Relaxed structures from a DFT study of an O vacancy near the interface of SiO2 on Si0.75Ge0.25(110) strained to Si

They can include metastable forms and reference structures, such as a clean host or a free molecule. Learned potentials proposed many of the starting structures, and made any amorphous part.

A periodic cell (Ge24H6O72Si128), relaxed in r2SCAN:
230
Lattice="10.8886 0 0 0 11.5491 0 -0.1192 0.8476 31.2664" pbc="T T T"
Si 1.492 0.335 0.624
Si 7.952 2.158 0.635
Si 1.512 4.103 0.552
Si 7.984 6.087 0.621
Si 2.872 6.037 0.689
Si 1.482 7.906 0.657
Si 2.734 9.895 0.701
Si 6.661 0.201 0.814
Si 2.907 2.21 0.777
Si 6.705 4.136 0.826
Si 6.708 8.027 0.85
Si 8.098 9.903 0.816
Si 0.01 0.301 2.515
Si 9.504 2.201 2.462
Si 0.026 4.121 2.461
Si 9.507 6.029 2.462
Ge 0.025 7.957 2.573
Si 9.541 9.925 2.647
Si 4.037 6.042 2.72
Si 3.993 9.91 2.692
Si 5.373 0.239 2.756
Si 4.067 2.176 2.783
Ge 5.42 4.123 2.802
Ge 5.393 7.994 2.799
Si 1.247 0.27 4.547
Si 8.167 2.192 4.468
Si 1.294 4.154 4.492
Si 8.207 6.045 4.492
Si 6.789 0.288 4.611
Ge 2.629 2.195 4.641
Si 2.673 6.043 4.607
Si 1.307 7.943 4.612
Ge 2.653 9.902 4.637
Ge 8.188 9.903 4.621
Si 6.865 4.128 4.658
Si 6.827 7.945 4.673
Si 10.857 0.244 6.514
Ge 9.47 2.166 6.483
Ge -0.015 4.145 6.495
Si 4.084 6.039 6.508
Si 9.503 6.085 6.465
Si 5.461 0.256 6.556
Ge 4.08 2.206 6.594
Si 5.475 4.142 6.555
Si -0.02 7.977 6.552
Si 5.437 7.968 6.572
Si 4.085 9.896 6.565
Si 9.518 9.888 6.592
Ge 8.128 6.059 8.424
Ge 1.348 0.265 8.476
Si 6.792 0.263 8.489
Si 2.704 2.218 8.534
Si 8.127 2.186 8.469
Si 1.336 4.104 8.483
Si 6.777 4.1 8.493
Ge 2.719 6.046 8.476
Si 1.34 7.992 8.481
Si 6.752 8.002 8.526
Si 2.74 9.871 8.503
Si 8.148 9.895 8.505
Si 9.489 2.184 10.396
Si -0.012 4.082 10.412
Si 4.077 6.081 10.432
Ge 9.544 6.058 10.403
Si 0.018 8.015 10.436
Si 9.514 9.897 10.422
Si -0.033 11.817 10.442
Ge 5.406 11.811 10.446
Si 4.013 2.199 10.47
Ge 5.418 4.121 10.46
Si 5.431 7.983 10.479
Si 4.037 9.859 10.472
Si 8.132 2.188 12.324
Si 2.68 2.184 12.4
Si 1.318 4.097 12.356
Si 6.782 4.09 12.416
Ge 8.135 6.049 12.391
Ge 2.676 6.061 12.354
Si 1.307 8.016 12.413
Si 6.744 7.989 12.437
Si 2.707 9.896 12.422
Ge 8.161 9.896 12.394
Si 1.344 11.802 12.365
Si 6.774 11.83 12.406
Si 4.054 2.168 14.312
Ge 9.517 2.212 14.256
Si 0.005 4.147 14.302
Si 5.424 4.069 14.336
Ge 4.098 6.063 14.333
Si 9.527 6.059 14.319
Si 5.418 11.822 14.331
Si -0.032 7.977 14.361
Si 5.425 8.03 14.395
Si 4.03 9.916 14.395
Si 9.483 9.864 14.385
Ge 0.015 11.778 14.355
Si 1.451 4.093 16.162
Ge 8.077 6.051 16.213
Si 2.773 2.162 16.27
Ge 8.199 2.189 16.275
Si 6.737 4.087 16.275
Si 2.721 6.03 16.262
Si 8.078 9.908 16.274
Si 1.347 11.843 16.347
Si 6.75 11.824 16.268
Ge 1.301 7.969 16.37
Si 6.692 8.018 16.387
Si 2.707 9.919 16.384
Si 0.186 4.191 18.083
Si 9.513 5.935 18.075
Si 4.106 2.178 18.225
Si 9.663 2.321 18.185
Si 5.433 4.107 18.243
Si 4.027 5.991 18.197
Si 9.402 9.968 18.192
Si 5.446 11.794 18.229
Si 10.661 7.973 18.263
Si -0.038 11.807 18.278
Si 5.284 7.944 18.355
Si 3.994 9.97 18.39
H 3.18 2.169 19.398
O 8.61 2.739 19.386
O 8.602 5.493 19.385
O 1.045 4.338 19.501
O 3.086 6.013 19.549
O 6.375 4.108 19.605
O 8.518 10.103 19.585
O 6.427 11.731 19.555
O 0.851 11.584 19.65
O 6.102 7.669 19.781
O 3.114 10.253 19.773
Si 7.954 4.114 19.947
Si 1.914 5.349 20.431
Si 0.273 7.923 20.542
Si 7.409 10.852 20.487
Si 1.768 10.644 20.602
O 1.01 6.551 21.025
O 1.056 9.259 21.042
H 9.834 7.95 21.185
Si 6.098 8.169 21.313
O 6.623 9.703 21.315
O 8.256 4.086 21.509
O 8.064 11.874 21.553
O 2.54 4.53 21.661
O 4.613 8.183 21.98
O 1.97 11.455 21.979
O 6.978 7.178 22.265
O 3.113 2.117 22.57
O 4.983 3.982 22.589
Si 3.384 3.704 22.733
Si 8.741 4.578 22.949
O 9.194 6.14 22.989
Si 7.71 0.823 23.051
O 6.608 1.995 23.068
Si 2.122 0.992 23.168
O 10 3.71 23.44
Si 8.105 7.254 23.446
Si 6.099 3.415 23.635
Si 4.441 8.331 23.587
O 8.426 8.851 23.575
O 0.739 1.676 23.661
O 9.065 1.27 23.782
O 7.399 4.357 23.849
O 7.057 11.159 23.864
O 3.23 9.317 23.955
Si 10.239 2.291 24.187
O 4.081 6.878 24.221
O 5.831 8.907 24.202
O 2.944 4.074 24.256
H 0.455 9.599 24.277
Si 7.251 9.664 24.387
O 2.749 11.802 24.469
O 7.815 6.858 25.012
O 0.884 9.974 25.048
Si 2.473 10.292 25.006
O 5.341 3.306 25.072
Si 3.884 3.832 25.563
O 10.147 2.554 25.789
Si 3.612 6.742 25.774
O 2.03 7.071 25.93
O 7.669 9.738 25.94
O 10.286 7.116 26.064
Si 8.8 6.481 26.249
O 9.017 4.88 26.299
O 3.974 5.263 26.322
O 3.229 2.716 26.511
O 3.029 10.096 26.517
O 4.455 7.865 26.563
Si 9.47 3.469 26.943
Si 0.765 7.137 26.933
H 7.125 12.051 26.883
Si 7.022 10.616 27.143
Si 4.18 9.278 27.307
O 5.479 10.213 27.316
O 8.162 2.801 27.636
O 8.162 7.067 27.619
O 1.35 1.372 27.816
O 0.785 8.458 27.847
Si 2.634 2.34 27.952
O 0.887 5.898 27.954
O 10.492 3.684 28.18
O 7.807 10.21 28.501
O 9.887 11.912 28.581
O 2.18 3.708 28.701
O 3.738 1.546 28.837
Si 0.801 4.553 28.822
O 3.858 8.85 28.84
O 7.44 4.974 28.925
Si 7.485 3.372 28.994
Si 7.452 6.573 28.983
Si 0.559 12.14 28.985
O 5.95 2.885 29.078
O 5.934 7.137 29.081
Si 0.299 9.308 29.122
Si 9.226 10.523 29.191
O 1.23 10.666 29.18
Si 4.817 2.095 29.906
Si 4.774 7.972 29.856
O 8.337 2.924 30.31
O 8.339 7.037 30.277
O 0.64 1.371 30.409
O 0.548 4.89 30.385
O 0.517 8.509 30.52
O 5.549 0.917 30.743
O 3.797 6.962 30.664
H 3.579 10.761 30.845
O 8.98 10.764 30.776
O 4.017 3.062 30.928
O 5.513 8.993 30.866
H 5.61 5.027 30.978

A periodic cell (Ge24H6O72Si128, charge +1, net moment 1 μB), relaxed in r2SCAN:
230
Lattice="10.8886 0 0 0 11.5491 0 -0.1192 0.8476 31.2664" pbc="T T T"
Si 1.517 4.1 0.545
Si 1.499 0.334 0.616
Si 7.96 2.153 0.628
Si 7.992 6.085 0.617
Si 2.88 6.031 0.684
Si 1.489 7.904 0.651
Si 2.742 9.891 0.694
Si 6.666 0.199 0.811
Si 2.917 2.207 0.772
Si 6.713 4.134 0.822
Si 6.713 8.027 0.847
Si 8.107 9.9 0.811
Si 0.019 0.296 2.511
Si 9.51 2.2 2.458
Si 0.035 4.116 2.456
Si 9.513 6.028 2.46
Ge 0.035 7.952 2.571
Si 9.546 9.924 2.644
Si 4.043 6.043 2.718
Si 3.996 9.91 2.688
Si 5.38 0.234 2.756
Si 4.072 2.177 2.781
Ge 5.431 4.118 2.799
Ge 5.403 7.989 2.8
Si 1.252 0.271 4.544
Si 8.175 2.186 4.462
Si 1.298 4.155 4.487
Si 8.216 6.039 4.488
Si 6.793 0.288 4.61
Ge 2.638 2.189 4.642
Si 2.682 6.038 4.606
Si 1.311 7.943 4.61
Ge 2.663 9.895 4.638
Ge 8.197 9.898 4.619
Si 6.869 4.13 4.659
Si 6.832 7.946 4.676
Si -0.022 0.235 6.513
Ge 9.473 2.168 6.48
Ge -0.006 4.138 6.493
Si 4.087 6.04 6.511
Si 9.507 6.087 6.464
Si 5.469 0.25 6.558
Ge 4.084 2.207 6.595
Si 5.482 4.137 6.556
Si -0.011 7.971 6.553
Si 5.445 7.962 6.577
Si 4.089 9.898 6.569
Si 9.521 9.888 6.594
Ge 8.139 6.051 8.425
Ge 1.348 0.268 8.48
Si 6.795 0.264 8.492
Si 2.713 2.212 8.538
Si 8.138 2.18 8.471
Si 1.338 4.106 8.486
Si 6.782 4.101 8.496
Ge 2.726 6.041 8.479
Si 1.341 7.994 8.487
Si 6.756 8.004 8.532
Si 2.746 9.866 8.508
Si 8.157 9.889 8.511
Si 9.492 2.185 10.401
Si -0.004 4.076 10.417
Si 4.08 6.083 10.438
Ge 9.546 6.06 10.411
Si 0.025 8.01 10.445
Si 9.516 9.899 10.431
Si 4.016 2.201 10.476
Ge 5.427 4.115 10.465
Si 5.438 7.978 10.486
Si 4.037 9.862 10.48
Si -0.026 11.811 10.45
Ge 5.415 11.805 10.453
Si 8.138 2.185 12.33
Si 2.687 2.18 12.409
Si 1.321 4.099 12.363
Si 6.784 4.093 12.426
Ge 8.141 6.046 12.398
Ge 2.684 6.056 12.362
Si 1.311 8.017 12.423
Si 6.747 7.991 12.446
Si 2.713 9.892 12.433
Ge 8.167 9.893 12.404
Si 1.347 11.804 12.374
Si 6.776 11.834 12.416
Si 4.057 2.169 14.323
Ge 9.518 2.215 14.265
Si 0.011 4.145 14.31
Si 5.43 4.066 14.347
Ge 4.102 6.064 14.344
Si 9.53 6.061 14.328
Si 5.423 11.819 14.342
Si -0.025 7.975 14.371
Si 5.431 8.027 14.405
Si 4.033 9.917 14.407
Si 9.487 9.866 14.396
Ge 0.02 11.777 14.366
Si 1.454 4.095 16.171
Ge 8.082 6.049 16.22
Si 2.778 2.162 16.282
Ge 8.204 2.188 16.285
Si 6.74 4.089 16.286
Si 2.725 6.029 16.271
Si 8.084 9.906 16.284
Si 6.754 11.825 16.277
Ge 1.304 7.971 16.383
Si 6.696 8.018 16.398
Si 2.712 9.919 16.394
Si 1.351 11.845 16.357
Si 0.191 4.192 18.095
Si 9.517 5.937 18.084
Si 4.109 2.177 18.237
Si 9.667 2.322 18.197
Si 4.03 5.993 18.208
Si 9.407 9.967 18.203
Si 5.452 11.795 18.24
Si 5.436 4.108 18.257
Si 10.666 7.972 18.275
Si -0.033 11.806 18.29
Si 5.289 7.944 18.367
Si 3.999 9.97 18.401
H 3.179 2.165 19.406
O 8.606 2.741 19.385
O 8.6 5.494 19.385
O 1.052 4.339 19.507
O 6.377 4.111 19.616
O 3.084 6.018 19.552
O 8.521 10.1 19.59
O 6.438 11.734 19.557
O 0.859 11.583 19.655
O 6.108 7.67 19.787
O 3.118 10.253 19.777
Si 7.957 4.116 19.958
Si 1.919 5.349 20.443
Si 7.415 10.853 20.497
Si 0.278 7.923 20.558
Si 1.775 10.645 20.613
O 1.012 6.548 21.034
O 1.062 9.259 21.048
H 9.835 7.953 21.19
Si 6.101 8.17 21.323
O 6.622 9.706 21.317
O 8.274 4.088 21.513
O 8.074 11.874 21.557
O 2.551 4.529 21.665
O 4.615 8.183 21.984
O 1.979 11.457 21.985
O 6.984 7.179 22.269
O 3.127 2.117 22.574
O 4.995 3.985 22.592
Si 3.397 3.704 22.74
Si 8.753 4.582 22.956
O 9.202 6.146 22.991
Si 7.721 0.828 23.056
O 6.62 2 23.067
Si 2.135 0.995 23.175
O 10.013 3.717 23.447
Si 8.111 7.257 23.451
Si 6.111 3.418 23.639
Si 4.443 8.334 23.592
O 8.429 8.854 23.579
O 0.751 1.682 23.663
O 9.078 1.275 23.781
O 7.41 4.361 23.852
O 7.067 11.165 23.871
O 3.229 9.315 23.959
Si 10.252 2.295 24.188
O 4.091 6.878 24.226
O 5.833 8.914 24.202
O 2.955 4.074 24.262
H 0.445 9.622 24.289
Si 7.255 9.669 24.392
O 2.757 11.801 24.474
O 7.822 6.86 25.016
Si 2.475 10.293 25.011
O 5.354 3.306 25.076
O 0.887 9.976 25.063
Si 3.897 3.833 25.567
O 10.159 2.554 25.792
Si 3.623 6.74 25.778
O 2.041 7.067 25.934
O 7.668 9.737 25.946
O 10.295 7.117 26.067
Si 8.81 6.482 26.249
O 9.026 4.882 26.303
O 3.987 5.263 26.329
O 3.243 2.716 26.516
O 3.033 10.095 26.522
O 4.464 7.865 26.57
Si 9.48 3.468 26.941
Si 0.775 7.135 26.933
H 7.13 12.051 26.891
Si 7.024 10.616 27.148
Si 4.184 9.278 27.31
O 5.481 10.215 27.331
O 8.169 2.801 27.634
O 8.173 7.067 27.622
O 1.358 1.369 27.817
O 0.797 8.456 27.85
Si 2.641 2.339 27.952
O 0.893 5.898 27.959
O 10.498 3.68 28.184
O 7.811 10.208 28.508
O 9.893 11.91 28.582
O 2.185 3.704 28.709
O 3.741 1.544 28.843
Si 0.807 4.55 28.819
O 3.86 8.847 28.845
O 7.451 4.973 28.94
Si 7.495 3.371 28.99
Si 7.461 6.573 28.981
Si 0.566 12.138 28.982
O 5.962 2.882 29.083
O 5.943 7.134 29.088
Si 0.307 9.306 29.12
Si 9.232 10.521 29.187
O 1.235 10.665 29.192
Si 4.826 2.093 29.903
Si 4.78 7.969 29.852
O 8.347 2.919 30.31
O 8.346 7.041 30.279
O 0.643 1.37 30.41
O 0.552 4.886 30.387
O 0.521 8.505 30.522
O 5.553 0.913 30.746
O 3.807 6.957 30.667
H 3.595 10.762 30.845
O 8.992 10.762 30.778
O 4.033 3.06 30.934
O 5.514 8.988 30.873
H 5.612 5.022 30.979

A periodic cell (Ge24H6O72Si128), relaxed in r2SCAN:
230
Lattice="10.8886 0 0 0 11.5491 0 -0.1192 0.8476 31.2664" pbc="T T T"
Si 1.487 0.34 0.623
Si 7.949 2.166 0.63
Si 1.51 4.107 0.555
Si 7.981 6.094 0.621
Si 2.869 6.042 0.686
Si 1.478 7.91 0.658
Si 2.729 9.899 0.699
Si 6.659 0.208 0.813
Si 2.905 2.213 0.776
Si 6.702 4.143 0.825
Si 6.704 8.034 0.85
Si 8.093 9.91 0.817
Si 0.006 0.308 2.514
Si 9.501 2.208 2.46
Si 0.023 4.127 2.462
Si 9.503 6.035 2.462
Ge 0.022 7.962 2.574
Si 9.538 9.931 2.646
Si 4.033 6.049 2.717
Si 3.99 9.916 2.69
Si 5.37 0.246 2.754
Si 4.064 2.182 2.782
Ge 5.416 4.13 2.8
Ge 5.389 8.001 2.799
Si 1.243 0.277 4.546
Si 8.163 2.198 4.466
Si 1.291 4.16 4.492
Si 8.203 6.051 4.491
Si 6.785 0.294 4.609
Ge 2.626 2.202 4.641
Si 2.67 6.049 4.606
Si 1.304 7.95 4.612
Ge 2.65 9.909 4.636
Ge 8.184 9.91 4.62
Si 6.861 4.135 4.656
Si 6.824 7.952 4.673
Si 10.853 0.251 6.513
Ge 9.466 2.173 6.481
Ge -0.019 4.152 6.495
Si 4.08 6.046 6.507
Si 9.499 6.092 6.464
Si 5.457 0.263 6.555
Ge 4.077 2.213 6.593
Si 5.471 4.149 6.553
Si -0.024 7.984 6.552
Si 5.433 7.975 6.572
Si 4.082 9.903 6.564
Si 9.514 9.894 6.591
Ge 8.124 6.065 8.423
Ge 1.343 0.272 8.475
Si 6.788 0.269 8.488
Si 2.7 2.225 8.533
Si 8.123 2.193 8.468
Si 1.332 4.11 8.482
Si 6.773 4.106 8.492
Ge 2.715 6.053 8.475
Si 1.336 7.999 8.48
Si 6.748 8.009 8.525
Si 2.736 9.878 8.502
Si 8.144 9.902 8.505
Si 9.485 2.191 10.395
Si -0.016 4.089 10.412
Si 4.072 6.088 10.431
Ge 9.539 6.065 10.403
Si 0.013 8.022 10.436
Si 9.509 9.904 10.422
Si -0.038 11.824 10.441
Ge 5.402 11.818 10.445
Si 4.009 2.206 10.468
Ge 5.414 4.128 10.459
Si 5.426 7.99 10.479
Si 4.032 9.866 10.471
Si 8.127 2.195 12.322
Si 2.675 2.191 12.399
Si 1.313 4.105 12.355
Si 6.776 4.098 12.416
Ge 2.672 6.068 12.354
Ge 8.13 6.056 12.391
Si 1.302 8.023 12.412
Si 6.739 7.996 12.436
Si 2.703 9.903 12.42
Ge 8.156 9.903 12.394
Si 1.339 11.809 12.364
Si 6.769 11.838 12.405
Si 4.049 2.175 14.311
Ge 9.512 2.22 14.254
Si 5.419 4.076 14.335
Si 0.001 4.154 14.3
Ge 4.093 6.07 14.333
Si 9.522 6.066 14.318
Si 5.413 11.829 14.329
Si -0.037 7.985 14.36
Si 5.42 8.037 14.395
Si 4.024 9.923 14.393
Si 9.479 9.871 14.384
Ge 0.009 11.785 14.353
Si 1.444 4.101 16.161
Ge 8.072 6.057 16.213
Si 2.767 2.17 16.269
Ge 8.195 2.198 16.273
Si 6.731 4.095 16.274
Si 2.714 6.038 16.262
Si 8.074 9.916 16.274
Si 6.748 11.832 16.264
Si 1.341 11.851 16.346
Ge 1.294 7.977 16.372
Si 6.688 8.025 16.388
Si 2.7 9.927 16.381
Si 0.18 4.199 18.082
Si 9.506 5.942 18.076
Si 4.1 2.184 18.223
Si 9.658 2.327 18.185
Si 5.426 4.115 18.241
Si 4.02 5.999 18.197
Si 9.396 9.975 18.194
Si 5.443 11.803 18.223
Si 10.653 7.979 18.265
Si -0.042 11.814 18.279
Si 5.277 7.952 18.354
Si 3.992 9.98 18.383
H 3.176 2.173 19.397
O 8.603 2.745 19.384
O 8.595 5.499 19.386
O 1.04 4.346 19.5
O 3.079 6.023 19.548
O 6.368 4.115 19.604
O 8.51 10.111 19.586
O 0.85 11.593 19.648
O 6.419 11.737 19.552
O 6.087 7.677 19.785
O 3.119 10.273 19.766
Si 7.946 4.12 19.947
Si 1.907 5.358 20.43
Si 0.271 7.935 20.544
Si 7.401 10.86 20.487
Si 1.772 10.655 20.598
O 1.001 6.557 21.025
O 1.071 9.264 21.025
H 9.835 7.973 21.192
Si 6.082 8.18 21.316
O 6.615 9.711 21.316
O 8.247 4.091 21.509
O 8.05 11.886 21.552
O 2.532 4.54 21.661
O 4.598 8.201 21.985
O 1.984 11.469 21.97
O 6.957 7.183 22.27
O 3.108 2.128 22.573
O 4.975 3.997 22.592
Si 3.376 3.714 22.734
Si 8.733 4.585 22.947
O 9.18 6.149 22.984
Si 7.699 0.835 23.05
O 6.593 2.004 23.071
Si 2.115 1 23.164
O 9.995 3.725 23.442
Si 8.09 7.261 23.444
O 0.732 1.691 23.65
Si 6.09 3.426 23.637
Si 4.426 8.345 23.591
O 8.408 8.856 23.574
O 9.051 1.29 23.779
O 7.392 4.365 23.851
O 7.049 11.17 23.866
O 3.207 9.316 23.97
Si 10.235 2.3 24.181
O 4.07 6.887 24.223
O 5.814 8.923 24.207
O 2.933 4.086 24.257
Si 7.239 9.675 24.386
O 2.746 11.824 24.473
H 0.458 9.262 24.791
O 0.85 10.125 24.94
O 7.813 6.864 25.014
Si 2.456 10.317 25
O 5.333 3.324 25.076
Si 3.872 3.842 25.563
O 10.146 2.562 25.786
Si 3.603 6.752 25.775
O 2.018 7.094 25.933
O 7.662 9.746 25.939
O 10.289 7.139 26.062
Si 8.8 6.493 26.248
O 9.034 4.895 26.303
O 3.951 5.273 26.327
O 3.222 2.724 26.511
O 3.015 10.093 26.511
O 4.449 7.87 26.567
Si 9.47 3.474 26.94
H 7.119 12.06 26.879
Si 0.761 7.13 26.95
Si 7.013 10.626 27.139
Si 4.172 9.287 27.304
O 5.468 10.226 27.31
O 8.155 2.814 27.628
O 8.168 7.078 27.621
O 1.348 1.372 27.815
O 0.774 8.46 27.851
Si 2.631 2.34 27.952
O 0.882 5.889 27.959
O 10.489 3.678 28.184
O 7.797 10.221 28.499
O 9.881 11.918 28.579
O 2.176 3.705 28.708
O 3.738 1.547 28.833
Si 0.796 4.543 28.83
O 3.854 8.86 28.838
O 7.434 4.984 28.919
Si 7.479 3.382 28.988
Si 7.45 6.583 28.981
Si 0.554 12.145 28.984
O 5.946 2.893 29.074
O 5.933 7.15 29.078
Si 0.288 9.314 29.128
Si 9.215 10.532 29.19
O 1.221 10.669 29.181
Si 4.815 2.1 29.903
Si 4.771 7.982 29.853
O 8.332 2.934 30.304
O 8.336 7.043 30.276
O 0.635 1.376 30.408
O 0.541 4.889 30.39
O 0.507 8.513 30.524
O 5.549 0.923 30.74
O 3.794 6.97 30.66
H 3.574 10.765 30.842
O 8.973 10.772 30.775
O 4.014 3.064 30.926
O 5.509 9.001 30.866
H 5.609 5.035 30.974

A periodic cell (Ge24H6O72Si128, charge +2), relaxed in HSE06:
230
Lattice="10.8886 0 0 0 11.5491 0 -0.1192 0.8476 31.2664" pbc="T T T"
Si 1.516 0.279 0.629
Si 1.425 4.032 0.56
Si 7.958 6.096 0.629
Si 1.61 7.883 0.74
Si 2.883 2.2 0.756
Si 2.836 5.92 0.803
Si 6.672 8.043 0.77
Si 2.807 9.889 0.838
Si 8.015 9.983 0.75
Si 6.552 0.232 0.889
Si 6.693 4.15 0.859
Si 7.816 2.166 1.149
Si 0.022 0.254 2.521
Si 0.006 4.125 2.497
Si 9.475 6.015 2.47
Ge 10.875 7.949 2.52
Si 9.498 9.919 2.576
Si 9.562 2.182 2.664
Si 4.005 2.16 2.791
Si 4.087 5.988 2.755
Ge 5.423 7.968 2.78
Si 4.033 9.886 2.804
Si 5.33 0.258 2.859
Ge 5.438 4.04 2.886
Si 1.289 4.16 4.517
Si 8.214 6.035 4.515
Si 1.239 0.241 4.568
Si 8.168 2.168 4.619
Si 2.688 6.029 4.623
Si 1.297 7.925 4.581
Ge 8.193 9.885 4.599
Si 6.795 0.274 4.665
Ge 2.596 2.185 4.67
Si 6.891 4.113 4.723
Si 6.835 7.926 4.677
Ge 2.645 9.878 4.701
Si -0.018 0.214 6.544
Ge -0.005 4.147 6.529
Si 4.086 6.037 6.532
Si 9.505 6.076 6.485
Si -0.011 7.959 6.543
Si 5.457 0.237 6.595
Ge 9.509 2.149 6.584
Ge 4.081 2.193 6.606
Si 5.468 4.136 6.589
Si 5.444 7.957 6.582
Si 4.09 9.876 6.612
Si 9.523 9.868 6.582
Ge 8.131 6.052 8.441
Ge 1.365 0.248 8.5
Si 6.802 0.249 8.514
Si 2.71 2.208 8.549
Si 8.125 2.177 8.529
Si 1.353 4.099 8.508
Si 6.782 4.092 8.518
Ge 2.727 6.045 8.5
Si 1.344 7.986 8.482
Si 6.758 7.996 8.536
Si 2.75 9.854 8.54
Si 8.157 9.882 8.502
Si 9.503 2.178 10.435
Si -0.001 4.076 10.429
Si 4.091 6.082 10.45
Ge 9.557 6.054 10.413
Si 0.026 8.014 10.437
Si 9.523 9.891 10.419
Si 4.024 2.191 10.478
Ge 5.423 4.116 10.48
Si 5.444 7.979 10.493
Si 4.05 9.848 10.497
Si -0.027 11.809 10.457
Ge 5.414 11.803 10.467
Si 2.688 2.18 12.402
Si 8.145 2.187 12.354
Si 1.335 4.095 12.363
Si 6.796 4.087 12.426
Ge 8.145 6.048 12.395
Ge 2.685 6.063 12.366
Si 1.319 8.019 12.411
Si 6.759 7.988 12.447
Si 2.718 9.895 12.435
Ge 8.174 9.894 12.393
Si 1.357 11.798 12.371
Si 6.791 11.831 12.419
Si 4.068 2.168 14.305
Ge 9.536 2.217 14.283
Si 5.433 4.069 14.332
Si 0.025 4.152 14.306
Ge 4.117 6.068 14.337
Si 9.552 6.063 14.307
Si 5.43 11.825 14.333
Si -0.014 7.981 14.357
Si 5.441 8.036 14.405
Si 4.047 9.921 14.397
Si 9.501 9.863 14.378
Ge 0.028 11.779 14.359
Si 1.476 4.101 16.157
Ge 8.093 6.057 16.187
Si 2.789 2.168 16.259
Ge 8.211 2.198 16.302
Si 6.753 4.095 16.258
Si 2.741 6.04 16.264
Si 8.094 9.915 16.259
Si 6.769 11.829 16.261
Si 1.366 11.852 16.344
Ge 1.322 7.977 16.364
Si 6.716 8.023 16.393
Si 2.723 9.928 16.375
Si 9.538 5.949 18.04
Si 0.21 4.205 18.075
Si 4.126 2.184 18.203
Si 9.684 2.345 18.211
Si 5.452 4.112 18.217
Si 4.055 5.998 18.194
Si 10.675 7.985 18.246
Si 9.423 9.981 18.169
Si 5.463 11.803 18.214
Si -0.022 11.824 18.271
Si 5.306 7.952 18.365
Si 4.02 9.974 18.369
O 8.604 5.528 19.334
H 3.203 2.178 19.375
O 8.682 2.786 19.446
O 1.071 4.354 19.488
O 3.118 6.015 19.544
O 6.448 11.752 19.536
O 6.404 4.102 19.566
O 8.524 10.104 19.551
O 0.877 11.594 19.633
O 3.132 10.247 19.744
O 6.087 7.698 19.819
Si 7.973 4.163 19.93
Si 1.937 5.363 20.415
Si 0.29 7.929 20.525
Si 7.438 10.875 20.453
Si 1.79 10.64 20.565
O 1.035 6.563 21.007
O 1.072 9.267 21.013
H 9.86 7.953 21.187
Si 6.116 8.231 21.333
O 6.653 9.751 21.314
O 8.217 4.243 21.5
O 8.12 11.884 21.513
O 2.558 4.552 21.657
O 2.01 11.441 21.949
O 4.649 8.266 22.039
O 6.995 7.281 22.33
O 3.162 2.12 22.493
O 5.012 4.008 22.578
Si 3.418 3.705 22.689
Si 8.738 4.65 22.944
Si 7.754 0.848 22.994
O 6.679 2.041 22.983
Si 2.157 1.014 23.088
O 9.189 6.211 23.08
O 9.997 3.739 23.358
Si 8.101 7.332 23.516
O 0.772 1.71 23.562
Si 6.14 3.424 23.594
Si 4.459 8.382 23.632
O 9.106 1.277 23.746
O 8.414 8.925 23.732
O 7.058 11.218 23.828
O 7.415 4.384 23.866
O 3.215 9.323 24.01
Si 10.276 2.323 24.085
O 2.976 4.016 24.23
O 4.112 6.915 24.246
O 5.797 8.992 24.337
O 2.768 11.851 24.422
Si 7.221 9.772 24.467
H 0.39 9.86 24.511
O 5.379 3.231 25.026
Si 2.526 10.372 25.015
O 7.784 6.921 25.076
O 0.969 10.031 25.253
Si 3.93 3.753 25.514
O 10.226 2.594 25.697
Si 3.534 6.618 25.72
O 1.919 6.774 25.802
O 7.537 9.998 26.048
O 9.199 4.965 26.169
O 4.022 5.187 26.273
Si 8.778 6.514 26.277
O 10.203 7.311 26.26
H 5.907 11.932 26.414
O 3.289 2.662 26.502
O 3.229 10.215 26.502
O 4.212 7.733 26.693
Si 9.482 3.512 26.788
Si 0.772 7.067 26.901
Si 6.63 10.85 27.086
O 8.036 2.919 27.267
Si 4.142 9.189 27.314
O 7.989 6.829 27.653
O 1.211 8.394 27.723
O 5.546 9.799 27.732
O 1.355 1.334 27.757
Si 2.608 2.329 27.905
O 0.76 5.895 28.003
O 10.368 3.65 28.152
O 7.463 11.438 28.322
O 10.009 11.867 28.518
O 2.085 3.694 28.608
Si 7.411 3.155 28.742
Si 0.697 4.504 28.797
O 3.649 1.541 28.878
O 5.834 2.873 28.909
O 3.516 8.77 28.907
Si 0.668 12.019 28.924
Si 7.37 6.338 29.041
Si 1.737 9.072 29.045
O 1.524 10.643 29.005
O 5.802 6.895 29.128
O 7.545 4.721 29.154
Si 8.6 12.028 29.28
O 8.211 2.043 29.672
Si 4.751 2.161 29.873
Si 4.697 7.791 29.901
O 8.242 6.939 30.277
O 0.692 1.157 30.394
O 0.488 4.798 30.382
O 1.097 8.489 30.38
O 8.717 11.133 30.619
O 3.68 6.858 30.695
O 5.51 1.058 30.784
O 5.443 8.898 30.779
O 3.962 3.156 30.875
H 5.595 4.882 31.027
H 3.638 10.735 30.962
